Crystal record: Mg6Ga3SiGe2 (C2)

This crystal was derived from Mg2GaSi (Amm2; itself a constructed crystal) by replacing 66.7% of the Si by Ge in an ordered pattern.

Structure relaxed by PBEsol in a DFT program. Relaxed separately: the hybrid HSE06 and the machine-learned potential PET-OMat-S.

Computing times, on virtual CPUs of a shared AMD EPYC server
Method | k-points | One run
PBEsol | 6×5×5 | 97 s on 1 CPU
r2SCAN | 6×5×5 | 1.8 min on 1 CPU
HSE06 | 6×5×5 | 2.6 min on 6 CPUs
PET-OMat-S | n/a | under 1 s on 1 CPU
One run is the wall time to compute the 12-atom cell from scratch, at fixed geometry with those k-points, plus any analysis of its bands, orbitals and charges, which differs between methods.

HSE06 tends to make a metal's bands too wide and its moments too large, so a GGA is often nearer to measurement. The density of states is a broadened average over interpolated bands, and can be 20% or more from the value at the Fermi level itself.

The crystal is monoclinic (C2). Its primitive cell in extended XYZ format, in Å:
12
Lattice="-3.9359 -4.0889 0 3.9423 -2.0506 4.8171 -3.9423 2.0506 4.8171" pbc="T T T"
Mg 3.914 -2.041 4.833
Mg 0.002 -2.047 4.823
Mg -3.91 -2.052 4.833
Mg -1.966 -4.091 6.958
Mg -1.981 -0.007 7.012
Mg -1.957 -2.035 2.195
Si -1.966 -4.091 4.244
Ge -1.971 0.017 4.299
Ge -1.967 -2.06 9.116
Ga -3.919 -4.083 2.719
Ga 0.002 -2.047 7.519
Ga -3.955 -2.048 7.536

Formation energy (eV/atom): PBEsol gives −0.163, HSE06 gives −0.151, PET-OMat-S gives −0.126
Volume per atom (Å³): PBEsol gives 19.42, HSE06 gives 19.77, PET-OMat-S gives 20.00
Bulk modulus (GPa): PBEsol gives 58, PET-OMat-S gives 52
Density of states within 0.4 eV of E_F (states/eV per atom): PBEsol gives 0.23, HSE06 gives 0.17
Shear modulus (GPa): PBEsol gives 27, PET-OMat-S gives 21
Debye temperature from elasticity (K): PBEsol gives 330, PET-OMat-S gives 294

It has no band gap in PBEsol. It has none in HSE06 either.

At 0 K, PBEsol finds no imaginary vibration at the zone centre.